Relaxed surfaces of Ta8C7 (Fm-3m)

Miller indices refer to the conventional cell with roughly a = 8.9 Å. A slab's termination, or an adsorbate's site, needn't be the most stable one. Unless it was free, the lattice is the bulk crystal's, which may come from another functional.

A (100) slab (14 C and 16 Ta atoms), relaxed in RPBE with the first 15 atoms held:
30
Lattice="6.3291 0 0 0 6.3291 0 0 0 21.6317" pbc="T T F"
C 3.165 0 6.046
C 0 3.165 6.046
C 3.165 3.165 6.192
Ta 1.633 1.633 6.33
Ta 4.696 1.633 6.33
Ta 1.633 4.696 6.33
Ta 4.696 4.696 6.33
Ta 3.165 0 8.438
C 1.582 1.582 8.438
C 4.747 1.582 8.438
Ta 0 3.165 8.438
Ta 3.165 3.165 8.419
C 1.582 4.747 8.438
C 4.747 4.747 8.438
Ta 0 0 8.456
Ta 1.59 1.59 10.623
Ta 4.739 1.59 10.623
Ta 1.59 4.739 10.623
Ta 4.739 4.739 10.623
C 0 0 10.662
C 3.165 0 10.667
C 0 3.165 10.667
Ta 0 0 12.78
Ta 3.165 0 12.759
Ta 0 3.165 12.759
Ta 3.165 3.165 12.75
C 1.581 1.581 12.983
C 4.748 1.581 12.983
C 1.581 4.748 12.983
C 4.748 4.748 12.983

A (100) slab (14 C and 16 Ta atoms), relaxed in RPBE with the first 15 atoms held:
30
Lattice="6.3291 0 0 0 6.3291 0 0 0 21.6317" pbc="T T F"
C 1.582 1.582 6.117
C 4.748 1.582 6.117
C 1.582 4.748 6.117
C 4.748 4.748 6.117
Ta 0 0 6.317
Ta 3.165 0 6.347
Ta 0 3.165 6.347
Ta 3.165 3.165 6.346
C 0 0 8.456
C 3.165 0 8.456
Ta 1.569 1.569 8.456
Ta 4.76 1.569 8.456
C 0 3.165 8.456
Ta 1.569 4.76 8.456
Ta 4.76 4.76 8.456
Ta 3.165 0 10.597
Ta 0 3.165 10.597
Ta 0 0 10.659
C 1.588 1.588 10.701
C 4.741 1.588 10.701
Ta 3.165 3.165 10.661
C 1.588 4.741 10.701
C 4.741 4.741 10.701
Ta 1.635 1.635 12.783
Ta 4.694 1.635 12.783
Ta 1.635 4.694 12.783
Ta 4.694 4.694 12.783
C 3.165 3.165 12.897
C 3.165 0 13.072
C 0 3.165 13.072

A (100) slab with O added as an adsorbate (14 C, 1 O and 16 Ta atoms), relaxed in RPBE with the first 15 atoms held:
31
Lattice="6.3291 0 0 0 6.3291 0 0 0 21.6317" pbc="T T F"
C 1.582 1.582 6.117
C 4.748 1.582 6.117
C 1.582 4.748 6.117
C 4.748 4.748 6.117
Ta 0 0 6.317
Ta 3.165 0 6.347
Ta 0 3.165 6.347
Ta 3.165 3.165 6.346
C 0 0 8.456
C 3.165 0 8.456
Ta 1.569 1.569 8.456
Ta 4.76 1.569 8.456
C 0 3.165 8.456
Ta 1.569 4.76 8.456
Ta 4.76 4.76 8.456
Ta 0 0 10.631
Ta 3.165 0 10.596
Ta 0 3.164 10.596
C 1.584 1.584 10.704
C 4.745 1.584 10.704
Ta 3.165 3.164 10.676
C 1.584 4.745 10.704
C 4.745 4.745 10.704
Ta 1.656 1.656 12.779
Ta 4.674 1.656 12.779
Ta 1.656 4.673 12.779
Ta 4.673 4.673 12.779
O 6.328 0.001 12.966
C 3.164 3.165 12.96
C 3.164 0 13.067
C 0 3.165 13.067
